Relaxed structures from a DFT study of CHCHCHCHCH adsorbed on Al/Rh-terminated RhAl(110)

They can include metastable forms and reference structures, such as a clean host or a free molecule. Learned potentials proposed many of the starting structures, and made any amorphous part.

A slab (Al32C5H5Rh32), relaxed in rev-vdW-DF2 with the first 32 atoms held:
74
Lattice="10.3569 0 0 -3.4523 9.7646 0 0 0 22.5" pbc="T T F"
Rh 0.863 1.221 6
Al 3.452 1.221 6
Rh 6.042 1.221 6
Al 8.631 1.221 6
Al 0 3.662 6
Rh 2.589 3.662 6
Al 5.178 3.662 6
Rh 7.768 3.662 6
Rh -0.863 6.103 6
Al 1.726 6.103 6
Rh 4.315 6.103 6
Al 6.905 6.103 6
Al -1.726 8.544 6
Rh 0.863 8.544 6
Al 3.452 8.544 6
Rh 6.042 8.544 6
Al 0 0 8.114
Rh 2.589 0 8.114
Al 5.178 0 8.114
Rh 7.768 0 8.114
Rh -0.863 2.441 8.114
Al 1.726 2.441 8.114
Rh 4.315 2.441 8.114
Al 6.905 2.441 8.114
Al -1.726 4.882 8.114
Rh 0.863 4.882 8.114
Al 3.452 4.882 8.114
Rh 6.042 4.882 8.114
Rh -2.589 7.324 8.114
Al 0 7.324 8.114
Rh 2.589 7.324 8.114
Al 5.179 7.324 8.114
Rh 0.838 1.239 10.242
Al 3.457 1.216 10.232
Rh 6.059 1.208 10.196
Al 8.632 1.239 10.241
Al -0.017 3.655 10.241
Rh 2.56 3.668 10.197
Al 5.165 3.671 10.226
Rh 7.781 3.653 10.214
Rh -0.845 6.09 10.195
Rh 4.294 6.118 10.178
Al 6.891 6.113 10.226
Al -1.72 8.541 10.232
Rh 0.864 8.543 10.185
Rh 6.026 8.57 10.197
Al 1.721 6.105 10.261
Al 3.449 8.549 10.261
Rh 4.3 2.466 12.224
Rh 5.978 4.928 12.241
Rh 7.739 7.33 12.224
Rh -0.861 9.763 12.245
Rh 7.755 0.117 12.31
Rh 0.749 4.856 12.31
Rh 2.57 7.337 12.269
Al 5.154 0.024 12.415
Al 1.792 2.419 12.404
Al 6.792 2.55 12.423
Al 3.421 4.891 12.409
Al 8.491 4.952 12.423
Al -0.031 7.338 12.415
Al 5.16 7.35 12.409
Al -3.41 9.71 12.404
Rh 9.369 2.53 12.546
C 9.1 0.973 13.905
C 0.39 3.303 13.905
H 8.073 0.59 14.232
H 0.409 4.399 14.232
C 10.113 0.483 14.749
C 1.189 2.511 14.749
C 0.981 1.138 15.02
H 2.008 2.993 15.298
H 6.48 9.315 15.298
H 1.702 0.628 15.661

A slab (Al32C5H5Rh32), relaxed in rev-vdW-DF2 with the first 32 atoms held:
74
Lattice="10.3569 0 0 -3.4523 9.7646 0 0 0 22.5" pbc="T T F"
Rh 0.863 1.221 6
Al 3.452 1.221 6
Rh 6.042 1.221 6
Al 8.631 1.221 6
Al 0 3.662 6
Rh 2.589 3.662 6
Al 5.178 3.662 6
Rh 7.768 3.662 6
Rh -0.863 6.103 6
Al 1.726 6.103 6
Rh 4.315 6.103 6
Al 6.905 6.103 6
Al -1.726 8.544 6
Rh 0.863 8.544 6
Al 3.452 8.544 6
Rh 6.042 8.544 6
Al 0 0 8.114
Rh 2.589 0 8.114
Al 5.178 0 8.114
Rh 7.768 0 8.114
Rh -0.863 2.441 8.114
Al 1.726 2.441 8.114
Rh 4.315 2.441 8.114
Al 6.905 2.441 8.114
Al -1.726 4.882 8.114
Rh 0.863 4.882 8.114
Al 3.452 4.882 8.114
Rh 6.042 4.882 8.114
Rh -2.589 7.324 8.114
Al 0 7.324 8.114
Rh 2.589 7.324 8.114
Al 5.179 7.324 8.114
Rh 0.841 1.211 10.213
Al 3.456 1.214 10.222
Rh 6.046 1.216 10.181
Al 8.629 1.212 10.245
Rh 2.563 3.688 10.204
Al 5.176 3.667 10.23
Rh 7.788 3.66 10.208
Rh -0.839 6.077 10.212
Rh 4.305 6.109 10.18
Al 6.907 6.099 10.226
Al -1.726 8.538 10.224
Rh 0.882 8.537 10.172
Rh 6.022 8.571 10.209
Al -0.007 3.673 10.262
Al 1.732 6.11 10.251
Al 3.458 8.552 10.252
Rh 4.312 2.445 12.23
Rh 6.023 4.894 12.235
Rh 7.756 7.318 12.197
Rh -0.829 9.731 12.227
Rh 7.723 0.09 12.302
Al 1.787 2.352 12.318
Rh 9.455 2.471 12.315
Al -0.007 7.31 12.348
Rh 2.601 7.325 12.257
Al 5.171 0.015 12.422
Al 6.846 2.513 12.385
Rh 0.895 4.831 12.361
Al 3.468 4.87 12.445
Al 5.192 7.323 12.374
Al 8.531 4.923 12.705
Al -3.317 9.648 12.684
C 9.293 0.739 14.018
C -0.445 5.205 14.144
C 0.303 2.802 14.274
H 8.409 0.216 14.459
C 9.41 2.095 14.454
H 1.194 2.169 14.467
C 0.516 4.232 14.501
H -0.342 6.165 14.675
H 8.624 2.582 15.047
H 1.354 4.493 15.159

A slab (Al32C5H5Rh32), relaxed in rev-vdW-DF2 with the first 32 atoms held:
74
Lattice="10.3569 0 0 -3.4523 9.7646 0 0 0 22.5" pbc="T T F"
Rh 0.863 1.221 6
Al 3.452 1.221 6
Rh 6.042 1.221 6
Al 8.631 1.221 6
Al 0 3.662 6
Rh 2.589 3.662 6
Al 5.178 3.662 6
Rh 7.768 3.662 6
Rh -0.863 6.103 6
Al 1.726 6.103 6
Rh 4.315 6.103 6
Al 6.905 6.103 6
Al -1.726 8.544 6
Rh 0.863 8.544 6
Al 3.452 8.544 6
Rh 6.042 8.544 6
Al 0 0 8.114
Rh 2.589 0 8.114
Al 5.178 0 8.114
Rh 7.768 0 8.114
Rh -0.863 2.441 8.114
Al 1.726 2.441 8.114
Rh 4.315 2.441 8.114
Al 6.905 2.441 8.114
Al -1.726 4.882 8.114
Rh 0.863 4.882 8.114
Al 3.452 4.882 8.114
Rh 6.042 4.882 8.114
Rh -2.589 7.324 8.114
Al 0 7.324 8.114
Rh 2.589 7.324 8.114
Al 5.179 7.324 8.114
Rh 0.864 1.22 10.18
Al 3.46 1.224 10.23
Rh 6.07 1.21 10.2
Rh 2.575 3.692 10.192
Al 5.181 3.663 10.239
Rh 7.784 3.65 10.216
Rh -0.843 6.08 10.201
Rh 4.305 6.11 10.19
Al 6.904 6.099 10.239
Al -1.727 8.536 10.23
Rh 0.875 8.536 10.17
Rh 6.008 8.547 10.192
Al 8.633 1.208 10.251
Al 0.013 3.664 10.251
Al 1.73 6.101 10.27
Al 3.455 8.541 10.27
Rh -0.785 2.385 12.247
Rh 4.329 2.432 12.226
Rh 6.048 4.877 12.236
Rh -2.577 7.315 12.226
Rh -0.844 9.751 12.235
Rh 2.585 7.327 12.274
Rh 7.848 0.032 12.369
Al 1.801 2.413 12.4
Rh 0.86 4.795 12.369
Al 3.453 4.872 12.444
Al 0.001 7.327 12.358
Al 5.188 7.327 12.444
Al -3.401 9.704 12.4
Al 1.724 9.763 12.359
Al 6.884 2.459 12.509
Al 8.606 4.896 12.508
H -0.499 2.183 14.142
C 7.286 0.946 14.172
C -0.191 5.02 14.171
C 8.927 2.841 14.294
H 6.459 0.496 14.739
H -0.046 5.951 14.737
C 7.785 2.095 14.778
C -1.108 4.166 14.777
H 7.285 2.48 15.679
H 8.719 4.509 15.678

A slab (Al32C5H5Rh32), relaxed in rev-vdW-DF2 with the first 32 atoms held:
74
Lattice="10.3569 0 0 -3.4523 9.7646 0 0 0 22.5" pbc="T T F"
Rh 0.863 1.221 6
Al 3.452 1.221 6
Rh 6.042 1.221 6
Al 8.631 1.221 6
Al 0 3.662 6
Rh 2.589 3.662 6
Al 5.178 3.662 6
Rh 7.768 3.662 6
Rh -0.863 6.103 6
Al 1.726 6.103 6
Rh 4.315 6.103 6
Al 6.905 6.103 6
Al -1.726 8.544 6
Rh 0.863 8.544 6
Al 3.452 8.544 6
Rh 6.042 8.544 6
Al 0 0 8.114
Rh 2.589 0 8.114
Al 5.178 0 8.114
Rh 7.768 0 8.114
Rh -0.863 2.441 8.114
Al 1.726 2.441 8.114
Rh 4.315 2.441 8.114
Al 6.905 2.441 8.114
Al -1.726 4.882 8.114
Rh 0.863 4.882 8.114
Al 3.452 4.882 8.114
Rh 6.042 4.882 8.114
Rh -2.589 7.324 8.114
Al 0 7.324 8.114
Rh 2.589 7.324 8.114
Al 5.179 7.324 8.114
Rh 0.906 1.209 10.226
Rh 6.038 1.229 10.184
Al 8.65 1.209 10.213
Rh 2.606 3.629 10.237
Al -0.002 3.665 10.232
Al 5.181 3.671 10.237
Rh 7.735 3.692 10.186
Rh -0.878 6.11 10.188
Al 1.72 6.105 10.228
Rh 4.344 6.09 10.187
Al 3.466 8.53 10.229
Rh 6.061 8.527 10.177
Rh 0.83 8.558 10.204
Al 3.452 1.218 10.276
Al 6.909 6.112 10.252
Al -1.722 8.539 10.284
Rh 9.468 2.446 12.192
Rh 0.836 4.904 12.234
Rh 2.591 7.317 12.23
Rh 4.366 9.724 12.23
Rh 7.754 7.295 12.281
Rh 2.695 0.02 12.402
Rh 4.448 2.385 12.382
Al 7.011 2.357 12.356
Rh 5.936 4.834 12.386
Al 3.367 4.925 12.36
Al 8.605 4.857 12.43
Al 1.843 9.692 12.353
Al -3.432 9.763 12.357
Al 0.008 7.323 12.454
Al 5.157 7.291 12.473
Al 1.636 2.534 12.61
C 5.695 3.506 13.947
C 1.846 1.229 14.117
C 4.419 2.967 14.417
H 6.555 2.958 14.413
C 4.321 1.526 14.467
H 0.968 0.807 14.631
C 3.084 0.751 14.587
H 5.244 0.998 14.754
H 3.59 3.602 14.753
H -0.328 9.667 15.281

A slab (Al32C5H5Rh32), relaxed in rev-vdW-DF2 with the first 32 atoms held:
74
Lattice="10.3569 0 0 -3.4523 9.7646 0 0 0 22.5" pbc="T T F"
Rh 0.863 1.221 6
Al 3.452 1.221 6
Rh 6.042 1.221 6
Al 8.631 1.221 6
Al 0 3.662 6
Rh 2.589 3.662 6
Al 5.178 3.662 6
Rh 7.768 3.662 6
Rh -0.863 6.103 6
Al 1.726 6.103 6
Rh 4.315 6.103 6
Al 6.905 6.103 6
Al -1.726 8.544 6
Rh 0.863 8.544 6
Al 3.452 8.544 6
Rh 6.042 8.544 6
Al 0 0 8.114
Rh 2.589 0 8.114
Al 5.178 0 8.114
Rh 7.768 0 8.114
Rh -0.863 2.441 8.114
Al 1.726 2.441 8.114
Rh 4.315 2.441 8.114
Al 6.905 2.441 8.114
Al -1.726 4.882 8.114
Rh 0.863 4.882 8.114
Al 3.452 4.882 8.114
Rh 6.042 4.882 8.114
Rh -2.589 7.324 8.114
Al 0 7.324 8.114
Rh 2.589 7.324 8.114
Al 5.179 7.324 8.114
Rh 0.85 1.237 10.201
Al 3.449 1.222 10.229
Rh 6.063 1.22 10.206
Al 0.009 3.664 10.249
Rh 2.592 3.666 10.174
Rh 7.766 3.662 10.214
Rh -0.863 6.101 10.194
Al 1.734 6.105 10.231
Rh 4.334 6.076 10.201
Al 6.903 6.101 10.248
Al -1.732 8.549 10.248
Rh 0.86 8.541 10.171
Al 3.452 8.534 10.25
Rh 6.018 8.549 10.194
Al 8.641 1.225 10.265
Al 5.18 3.658 10.261
Rh 2.597 0.005 12.249
Rh 4.285 2.426 12.233
Rh 0.907 4.901 12.236
Rh 2.58 7.319 12.241
Rh 7.754 7.344 12.241
Rh -0.853 2.427 12.306
Rh 6.066 4.946 12.35
Al 1.709 9.745 12.344
Rh 4.377 9.759 12.332
Al 1.729 2.448 12.425
Al -1.642 4.889 12.381
Al 0.004 7.339 12.427
Al 5.141 7.344 12.412
Al -3.418 9.753 12.443
Al 6.847 2.441 12.453
Al 3.484 4.883 12.459
C 7.094 0.8 14.095
C 7.294 5.109 14.051
C 8.524 2.898 14.269
H 7.205 6.089 14.549
H 6.301 0.266 14.644
C 8.309 4.327 14.586
C 7.382 2.024 14.656
H -0.886 2.507 14.688
H -1.377 4.769 15.337
H 6.778 2.389 15.5
